Relaxed point defects in Be3WN4 (Pmn21)

Each is one defect in a periodic cell, named by the atoms that it adds and removes. Nearby atoms may have rearranged, and its site needn't be the most stable one. Unless it was free, the lattice is the bulk crystal's, which may come from another functional.

V in place of one Be atom (Be47N64VW16, charge +3), loosely relaxed in r2SCAN:
128
Lattice="-5.9276 0 9.3825 5.9276 0 9.3825 -5.9276 10.239 0" pbc="T T T"
N -1.444 1.737 1.757
N -2.969 4.184 1.76
N -4.504 6.863 1.756
N -5.929 9.385 1.8
Be -1.516 3.386 2.347
W -2.967 5.964 2.325
Be -0.07 0.918 2.359
Be -4.437 8.477 2.357
N 0.012 0.931 4.07
N -4.389 3.376 4.113
N -1.533 3.381 4.094
N -5.927 6.057 4.101
N -7.457 8.495 4.096
N -4.389 8.496 4.097
N -2.966 5.957 4.185
N -2.967 0.838 4.253
Be 1.456 1.75 4.684
Be -1.428 1.756 4.661
Be -2.956 4.183 4.68
W 0.002 4.277 4.666
Be -1.471 6.849 4.69
Be -4.458 6.852 4.69
Be -2.963 9.263 4.706
W -5.923 9.389 4.667
N -1.384 1.743 6.435
N 1.432 1.736 6.43
N -2.951 4.181 6.439
N -7.356 6.855 6.441
N -1.426 6.86 6.449
N -8.889 9.266 6.45
N -4.518 1.751 6.502
N -5.925 4.288 6.523
N 0.002 4.278 6.527
N -4.503 6.86 6.452
N -2.961 9.301 6.452
N -5.924 9.397 6.526
W -2.933 0.827 6.838
Be -4.426 3.433 6.908
W 2.963 0.842 7.004
Be 0.027 0.928 7.035
Be -1.481 3.393 7.029
Be 1.498 3.38 7.031
W -2.963 5.965 6.999
Be -5.937 6.072 7.015
Be -0.001 6.057 7.04
Be -7.401 8.477 7.033
Be -4.431 8.497 7.038
Be -1.502 8.489 7.018
N -4.357 3.456 8.738
N -2.925 0.821 8.794
N 0.011 0.933 8.792
N -5.994 0.956 8.757
N -7.48 3.409 8.792
N -1.533 3.369 8.795
N 1.542 3.371 8.795
N -5.951 6.084 8.795
N -0.003 6.051 8.801
N -10.331 8.484 8.796
N -7.473 8.499 8.787
N -4.386 8.503 8.798
N -1.549 8.477 8.799
N 2.964 0.841 8.873
N -8.901 5.96 8.869
N -2.967 5.953 8.872
V -4.432 1.733 9.241
W -5.969 4.329 9.343
W -0.02 9.349 9.338
Be 1.479 1.735 9.382
Be -1.375 1.762 9.381
Be 4.334 1.789 9.414
Be 2.934 4.203 9.39
Be -2.878 4.253 9.4
W 0.011 4.272 9.357
Be -1.478 6.826 9.388
Be 1.468 6.819 9.388
Be -7.43 6.872 9.387
Be -4.443 6.872 9.393
Be -8.877 9.185 9.408
Be -2.979 9.307 9.4
W -5.927 9.39 9.357
N -4.525 1.748 11.071
N -1.424 1.71 11.134
N -2.969 4.176 11.128
N -7.358 6.863 11.138
N -4.503 6.865 11.14
N -1.43 6.859 11.138
N -8.876 9.31 11.138
N 1.434 1.726 11.157
N -5.945 4.295 11.186
N -0.001 4.269 11.221
N -2.966 9.315 11.159
N -5.925 9.399 11.219
W -2.942 0.829 11.715
W 2.954 0.839 11.749
Be 0.019 0.919 11.74
Be -1.492 3.39 11.734
Be 1.496 3.384 11.728
Be -4.431 3.462 11.738
W -2.966 5.967 11.704
Be -5.931 6.097 11.74
Be -0.002 6.068 11.732
Be -7.395 8.481 11.738
Be -4.441 8.496 11.729
Be -1.509 8.484 11.733
N 0.005 0.933 13.499
N -4.393 3.372 13.452
N -1.543 3.376 13.476
N -5.932 6.051 13.483
N -7.464 8.494 13.486
N -4.392 8.492 13.487
N -2.945 0.827 13.552
N -2.968 5.958 13.559
Be 1.45 1.751 14.028
W -0.007 4.281 14.032
W -5.927 9.385 14.048
Be -1.461 1.754 14.068
Be -2.967 4.17 14.071
Be -4.465 6.848 14.073
Be -1.469 6.852 14.071
Be -2.96 9.243 14.058
N -1.431 1.75 15.823
N -2.97 4.182 15.822
N -4.511 6.857 15.827
N -5.93 9.408 15.923
Be -0.038 0.922 16.309
Be -1.508 3.397 16.394
W -2.97 5.962 16.383
Be -4.453 8.477 16.403

V in place of one Be atom (Be47N64VW16, charge +1, atomic moments summing to 1.8 μB), loosely relaxed in r2SCAN:
128
Lattice="-5.9276 0 9.3825 5.9276 0 9.3825 -5.9276 10.239 0" pbc="T T T"
N -4.507 6.863 1.75
N -1.442 1.738 1.764
N -2.968 4.182 1.76
N -5.942 9.386 1.84
Be -0.013 0.941 2.339
Be -1.504 3.386 2.346
W -2.969 5.966 2.318
Be -4.433 8.493 2.345
N 0.004 0.935 4.085
N -4.386 3.37 4.123
N -1.537 3.382 4.094
N -5.928 6.064 4.095
N -7.469 8.493 4.096
N -4.388 8.497 4.097
N -2.981 0.846 4.244
N -2.97 5.959 4.178
Be 1.47 1.74 4.678
Be -1.436 1.755 4.677
Be -2.957 4.179 4.685
W 0.003 4.278 4.657
Be -4.46 6.859 4.686
Be -1.474 6.856 4.682
Be -2.967 9.284 4.696
W -5.928 9.392 4.657
N 1.431 1.742 6.433
N -1.375 1.76 6.424
N -2.952 4.188 6.433
N -7.355 6.853 6.436
N -4.506 6.862 6.447
N -1.427 6.857 6.437
N -8.893 9.246 6.432
N -5.943 4.297 6.503
N 0.003 4.284 6.52
N -2.965 9.298 6.45
N -5.926 9.4 6.517
N -4.523 1.751 6.621
W -2.892 0.803 6.897
W 2.958 0.843 7.003
Be 0.027 0.943 7.033
Be -1.483 3.389 7.029
Be 1.493 3.381 7.029
Be -4.44 3.465 6.985
W -2.963 5.969 7.002
Be -5.938 6.075 7.021
Be -0.003 6.057 7.036
Be -7.408 8.476 7.03
Be -4.435 8.5 7.032
Be -1.503 8.486 7.019
N -4.375 3.583 8.738
N -2.753 0.729 8.799
N 0.04 0.935 8.79
N -7.473 3.385 8.787
N -1.539 3.372 8.794
N 1.54 3.376 8.792
N -5.95 6.102 8.791
N -0.003 6.052 8.797
N -10.319 8.496 8.782
N -7.453 8.48 8.784
N -4.388 8.504 8.796
N -1.567 8.463 8.791
N 2.942 0.841 8.867
N -8.896 5.956 8.868
N -2.953 5.974 8.87
V -4.397 1.704 9.064
Be -1.385 1.731 9.381
Be 1.484 1.733 9.379
Be 4.372 1.748 9.396
Be 2.951 4.181 9.385
W -5.97 4.338 9.368
Be -2.921 4.252 9.397
W 0.004 4.271 9.359
Be -1.484 6.836 9.383
Be 1.473 6.843 9.377
Be -7.414 6.873 9.383
Be -4.45 6.873 9.384
Be -8.863 9.236 9.384
Be -2.977 9.307 9.39
W -0.035 9.329 9.37
W -5.925 9.394 9.359
N -4.505 1.737 11.107
N -1.421 1.731 11.139
N -2.963 4.183 11.134
N -7.358 6.863 11.138
N -4.505 6.866 11.135
N -1.43 6.859 11.139
N -8.892 9.304 11.135
N 1.436 1.734 11.155
N -5.935 4.299 11.222
N 0.005 4.275 11.224
N -2.968 9.317 11.153
N -5.929 9.405 11.224
W -2.958 0.84 11.706
Be 0.005 0.944 11.74
Be -4.431 3.392 11.718
Be -1.496 3.38 11.722
Be 1.498 3.38 11.733
W -2.968 5.966 11.705
Be -5.929 6.085 11.74
Be -0.002 6.071 11.727
Be -7.423 8.496 11.724
Be -4.439 8.499 11.724
Be -1.505 8.493 11.736
W 2.959 0.846 11.75
N 0.007 0.945 13.509
N -4.39 3.375 13.468
N -1.55 3.378 13.474
N -5.932 6.062 13.485
N -7.474 8.498 13.477
N -4.391 8.489 13.477
N -2.963 0.833 13.565
N -2.969 5.957 13.564
W -0.011 4.281 14.026
W -5.931 9.385 14.033
Be -1.476 1.748 14.066
Be 1.451 1.748 14.065
Be -2.97 4.17 14.071
Be -4.464 6.852 14.072
Be -1.471 6.857 14.069
Be -2.967 9.249 14.069
N -1.437 1.748 15.814
N -2.969 4.18 15.826
N -4.512 6.849 15.826
N -5.936 9.385 15.893
Be -0.067 0.894 16.379
Be -1.503 3.386 16.408
W -2.968 5.961 16.384
Be -4.443 8.48 16.41
N -0.174 0.856 18.135

V in place of one Be atom (Be47N64VW16, charge -1, atomic moments summing to 1.7 μB), loosely relaxed in r2SCAN:
128
Lattice="-5.9276 0 9.3825 5.9276 0 9.3825 -5.9276 10.239 0" pbc="T T T"
N -1.454 1.741 1.776
N -2.966 4.177 1.765
N -4.512 6.856 1.754
N -5.937 9.402 1.841
Be 0 0.942 2.319
W -2.971 5.964 2.312
Be -4.44 8.5 2.335
Be -1.496 3.383 2.355
N 0 0.944 4.089
N -4.389 3.376 4.126
N -1.542 3.385 4.106
N -5.93 6.068 4.098
N -7.471 8.496 4.101
N -4.394 8.497 4.1
N -2.971 5.963 4.176
N -2.978 0.845 4.28
Be 1.49 1.729 4.644
Be -1.443 1.756 4.726
Be -2.961 4.18 4.694
W 0.006 4.275 4.655
Be -4.463 6.865 4.689
Be -1.477 6.862 4.686
Be -2.97 9.312 4.663
W -5.929 9.401 4.652
N 1.431 1.746 6.416
N -2.953 4.199 6.435
N -7.354 6.844 6.434
N -4.509 6.867 6.449
N -1.426 6.864 6.44
N -2.973 9.306 6.435
N -1.379 1.793 6.457
N -5.95 4.301 6.5
N 0.005 4.292 6.518
N -8.915 9.214 6.45
N -5.938 9.407 6.516
N -4.556 1.773 6.586
W -2.896 0.791 6.943
W 2.951 0.845 7.007
Be 0.01 0.97 7.04
Be -4.452 3.449 6.991
Be -1.483 3.382 7.043
Be 1.489 3.379 7.026
W -2.966 5.974 7.009
Be -5.937 6.069 7.042
Be -0.003 6.059 7.038
Be -7.435 8.472 7.035
Be -4.442 8.508 7.032
Be -1.502 8.501 7.037
N -4.359 3.603 8.739
N 0.065 0.942 8.79
V -4.356 1.659 8.84
N -7.489 3.374 8.774
N -1.536 3.374 8.804
N 1.536 3.375 8.791
N -5.939 6.075 8.79
N -0.003 6.052 8.796
N -7.43 8.429 8.781
N -10.292 8.469 8.787
N -4.391 8.507 8.801
N -1.551 8.483 8.791
N -2.675 0.66 8.882
N 2.923 0.842 8.868
N -8.894 5.94 8.872
N -2.945 5.986 8.874
W -5.933 9.395 9.349
Be -1.392 1.694 9.389
Be 1.488 1.729 9.389
Be 4.368 1.749 9.389
Be -2.926 4.243 9.399
Be 2.959 4.167 9.381
W -5.957 4.298 9.377
W 0.004 4.273 9.363
Be -7.387 6.84 9.381
Be -4.464 6.867 9.377
Be -1.47 6.868 9.38
Be 1.477 6.857 9.377
Be -8.834 9.248 9.375
Be -2.965 9.314 9.388
W 0.002 9.376 9.354
N -4.515 1.747 11.091
N -1.389 1.762 11.149
N -2.958 4.192 11.138
N -7.35 6.847 11.143
N -4.507 6.866 11.135
N -1.424 6.869 11.141
N -8.898 9.252 11.148
N 1.44 1.738 11.167
N -5.931 4.29 11.245
N 0.009 4.285 11.229
N -2.968 9.321 11.159
N -5.933 9.403 11.218
W -2.966 0.834 11.596
Be 0.005 0.953 11.749
Be -4.437 3.373 11.7
Be -1.491 3.38 11.721
Be 1.499 3.377 11.747
W -2.964 5.973 11.697
Be -5.925 6.063 11.739
Be -0.001 6.072 11.731
Be -7.431 8.491 11.722
Be -4.44 8.504 11.727
Be -1.493 8.512 11.731
W 2.959 0.845 11.776
N -2.978 0.837 13.477
N 0.001 0.944 13.511
N -4.387 3.377 13.466
N -1.553 3.383 13.471
N -5.932 6.062 13.49
N -7.478 8.495 13.478
N -4.392 8.488 13.48
N -2.97 5.959 13.558
Be -1.505 1.735 14.03
W -0.014 4.284 14.028
W -5.936 9.387 14.038
Be -2.971 4.17 14.067
Be -4.464 6.857 14.075
Be -1.471 6.86 14.07
Be -2.97 9.249 14.11
Be 1.429 1.761 14.18
N -1.463 1.752 15.783
N -2.975 4.181 15.822
N -4.514 6.839 15.826
N -5.938 9.386 15.894
Be -0.075 0.931 16.38
Be -1.507 3.376 16.414
W -2.968 5.956 16.39
Be -4.419 8.48 16.434
N -0.246 0.881 18.129

V in place of one Be atom (Be47N64VW16, atomic moments summing to 0.9 μB), loosely relaxed in r2SCAN:
128
Lattice="-5.9276 0 9.3825 5.9276 0 9.3825 -5.9276 10.239 0" pbc="T T T"
N -1.445 1.736 1.77
N -2.964 4.179 1.761
N -4.508 6.854 1.754
N -5.946 9.381 1.843
Be 0.003 0.944 2.322
Be -1.497 3.382 2.347
W -2.967 5.963 2.316
Be -4.433 8.493 2.343
N 0.002 0.939 4.085
N -4.39 3.379 4.122
N -1.536 3.387 4.096
N -5.933 6.068 4.098
N -7.474 8.497 4.105
N -4.397 8.497 4.099
N -2.972 5.962 4.177
N -2.977 0.847 4.277
Be 1.48 1.734 4.658
Be -1.436 1.762 4.715
Be -2.959 4.18 4.687
W 0.006 4.276 4.658
Be -4.464 6.864 4.688
Be -1.476 6.859 4.683
Be -2.973 9.303 4.67
W -5.931 9.398 4.656
N 1.432 1.747 6.427
N -1.372 1.796 6.449
N -2.953 4.199 6.431
N -7.357 6.851 6.44
N -4.511 6.866 6.449
N -1.428 6.859 6.44
N -2.973 9.304 6.438
N -5.951 4.307 6.503
N 0.008 4.292 6.522
N -8.921 9.226 6.458
N -5.939 9.409 6.519
N -4.566 1.778 6.572
W -2.894 0.805 6.912
W 2.954 0.845 7.006
Be 0.012 0.965 7.041
Be -1.479 3.389 7.04
Be 1.493 3.382 7.03
Be -4.452 3.456 6.964
W -2.968 5.975 7.004
Be -5.941 6.074 7.027
Be -0.004 6.056 7.038
Be -7.436 8.481 7.037
Be -4.444 8.507 7.03
Be -1.509 8.492 7.021
N -4.357 3.587 8.725
N 0.062 0.939 8.796
V -4.339 1.669 8.819
N -7.467 3.374 8.785
N -1.532 3.377 8.803
N 1.546 3.375 8.796
N -5.941 6.081 8.797
N -0.003 6.052 8.8
N -10.316 8.492 8.798
N -7.444 8.456 8.788
N -4.392 8.506 8.799
N -1.576 8.464 8.794
N -2.699 0.691 8.866
N 2.951 0.84 8.872
N -8.897 5.951 8.871
N -2.953 5.976 8.872
Be -1.385 1.711 9.392
Be 1.496 1.732 9.392
Be 4.389 1.739 9.403
Be -2.917 4.246 9.401
Be 2.96 4.175 9.385
W -5.961 4.318 9.361
W 0.01 4.272 9.363
Be -1.484 6.841 9.384
Be 1.473 6.849 9.382
Be -7.405 6.857 9.386
Be -4.455 6.873 9.384
Be -8.844 9.256 9.387
Be -2.978 9.311 9.397
W -0.035 9.322 9.367
W -5.93 9.394 9.357
N -4.497 1.731 11.083
N -1.394 1.755 11.145
N -2.958 4.19 11.135
N -7.355 6.855 11.141
N -4.506 6.866 11.136
N -1.431 6.86 11.143
N -8.899 9.271 11.144
N 1.446 1.734 11.168
N -5.93 4.293 11.219
N 0.009 4.282 11.227
N -2.971 9.323 11.163
N -5.931 9.403 11.222
W -2.955 0.839 11.638
Be 0.005 0.948 11.747
Be -4.429 3.371 11.695
Be -1.491 3.38 11.722
Be 1.501 3.379 11.742
W -2.97 5.969 11.707
Be -5.929 6.074 11.736
Be -0.002 6.07 11.731
Be -7.432 8.496 11.724
Be -4.441 8.502 11.731
Be -1.505 8.499 11.742
W 2.963 0.847 11.781
N -2.979 0.841 13.511
N -0.001 0.942 13.509
N -4.391 3.376 13.462
N -1.551 3.383 13.474
N -5.932 6.059 13.484
N -7.479 8.495 13.478
N -4.393 8.489 13.483
N -2.971 5.959 13.567
Be -1.496 1.741 14.039
W -0.013 4.284 14.025
W -5.937 9.387 14.032
Be -2.971 4.169 14.069
Be -4.468 6.856 14.076
Be -1.473 6.862 14.074
Be -2.972 9.25 14.109
Be 1.426 1.763 14.152
N -1.458 1.748 15.8
N -2.97 4.182 15.827
N -4.517 6.845 15.83
N -5.946 9.38 15.891
Be -0.069 0.913 16.356
Be -1.504 3.382 16.404
W -2.97 5.96 16.389
Be -4.437 8.483 16.42
N -0.166 0.84 18.128

V in place of one Be atom (Be47N64VW16, charge +2, atomic moments summing to 0.9 μB), loosely relaxed in r2SCAN:
128
Lattice="-5.9276 0 9.3825 5.9276 0 9.3825 -5.9276 10.239 0" pbc="T T T"
N -1.447 1.739 1.758
N -2.971 4.182 1.761
N -4.505 6.859 1.756
N -5.935 9.379 1.83
Be -1.514 3.384 2.346
W -2.969 5.964 2.325
Be -0.045 0.94 2.352
Be -4.429 8.483 2.354
N 0.006 0.932 4.079
N -4.388 3.371 4.122
N -1.536 3.382 4.094
N -5.928 6.056 4.103
N -7.463 8.492 4.098
N -4.387 8.493 4.099
N -2.977 0.842 4.239
N -2.968 5.956 4.185
Be 1.461 1.744 4.68
Be -1.44 1.752 4.668
Be -2.958 4.18 4.685
W -0.001 4.277 4.665
Be -4.458 6.854 4.69
Be -1.473 6.852 4.688
Be -2.966 9.277 4.697
W -5.925 9.389 4.657
N -1.384 1.744 6.428
N 1.432 1.738 6.432
N -2.95 4.184 6.44
N -7.355 6.852 6.441
N -1.426 6.857 6.445
N -8.887 9.261 6.437
N -5.93 4.288 6.521
N 0.002 4.278 6.526
N -4.504 6.86 6.452
N -2.963 9.301 6.451
N -5.926 9.398 6.519
N -4.518 1.748 6.576
W -2.922 0.818 6.894
Be -4.428 3.445 6.947
W 2.961 0.842 7.007
Be 0.027 0.933 7.034
Be -1.482 3.387 7.031
Be 1.495 3.379 7.031
W -2.963 5.966 7.003
Be -5.937 6.072 7.018
Be -0.001 6.056 7.041
Be -7.402 8.475 7.032
Be -4.434 8.498 7.035
Be -1.501 8.487 7.022
N -2.846 0.765 8.794
N -6.046 0.883 8.762
N 0.021 0.932 8.79
N -7.473 3.395 8.79
N -1.534 3.368 8.796
N 1.542 3.372 8.795
N -4.347 3.534 8.752
N -0.003 6.048 8.801
N -5.951 6.093 8.794
N -10.32 8.485 8.79
N -7.463 8.491 8.785
N -4.389 8.502 8.796
N -1.56 8.467 8.797
N 2.952 0.84 8.874
N -8.898 5.955 8.869
N -2.958 5.965 8.873
V -4.444 1.748 9.152
Be -1.393 1.739 9.379
Be 1.476 1.733 9.382
Be 4.352 1.764 9.408
Be 2.941 4.192 9.389
W -5.971 4.336 9.352
Be -2.893 4.255 9.404
W 0.008 4.267 9.361
Be -1.481 6.828 9.388
Be 1.472 6.831 9.383
Be -7.428 6.875 9.387
Be -4.444 6.875 9.392
Be -8.869 9.229 9.391
Be -2.978 9.302 9.397
W -0.023 9.323 9.366
W -5.926 9.391 9.36
N -4.524 1.742 11.09
N -1.423 1.722 11.134
N -2.965 4.182 11.137
N -7.36 6.864 11.139
N -4.505 6.864 11.139
N -1.429 6.855 11.142
N -8.885 9.305 11.136
N 1.429 1.73 11.155
N -5.944 4.3 11.199
N 0.001 4.271 11.224
N -2.968 9.311 11.156
N -5.929 9.401 11.222
W -2.956 0.836 11.701
W 2.952 0.84 11.742
Be 0.007 0.931 11.741
Be -4.436 3.427 11.729
Be -1.494 3.383 11.731
Be 1.494 3.38 11.733
W -2.967 5.967 11.709
Be -5.933 6.094 11.74
Be -0.002 6.065 11.733
Be -7.412 8.491 11.732
Be -4.441 8.496 11.729
Be -1.511 8.485 11.738
N -2.961 0.834 13.55
N 0.005 0.939 13.506
N -4.395 3.375 13.46
N -1.545 3.377 13.48
N -5.933 6.054 13.484
N -7.469 8.495 13.483
N -4.393 8.49 13.484
N -2.969 5.957 13.566
W -0.006 4.278 14.036
W -5.93 9.385 14.043
Be -1.471 1.749 14.065
Be 1.452 1.745 14.052
Be -2.969 4.169 14.072
Be -4.466 6.851 14.074
Be -1.471 6.853 14.072
Be -2.964 9.253 14.062
N -1.434 1.745 15.821
N -2.969 4.18 15.826
N -4.511 6.853 15.828
N -5.932 9.393 15.909
Be -0.053 0.902 16.35
Be -1.506 3.388 16.401
W -2.97 5.96 16.384
Be -4.446 8.479 16.409
